Relaxed surfaces of Cu2Se (P4212)

Miller indices refer to the conventional cell with roughly a = 5.0 Å, c = 4.5 Å. A slab's termination, or an adsorbate's site, needn't be the most stable one. Unless it was free, the lattice is the bulk crystal's, which may come from another functional.

A (001) slab (16 Cu and 8 Se atoms), relaxed in r2SCAN+rVV10:
24
Lattice="4.9307 0 0 0 4.9307 0 0 0 30.3287" pbc="T T F"
Se 2.465 0 7.025
Cu 0.917 0.905 8.522
Cu 3.37 1.549 8.522
Cu 1.56 3.382 8.522
Cu 4.014 4.026 8.522
Se 0 2.465 9.99
Se 2.465 0 11.478
Cu 0.906 0.906 12.958
Cu 3.371 1.56 12.958
Cu 1.56 3.371 12.958
Cu 4.025 4.025 12.958
Se 0 2.465 14.438
Se 2.465 0 15.891
Cu 0.906 0.906 17.371
Cu 3.371 1.56 17.371
Cu 1.56 3.371 17.371
Cu 4.025 4.025 17.371
Se 0 2.465 18.851
Se 2.465 0 20.339
Cu 0.905 0.917 21.807
Cu 3.382 1.56 21.807
Cu 1.549 3.37 21.807
Cu 4.026 4.014 21.807
Se 0 2.465 23.304
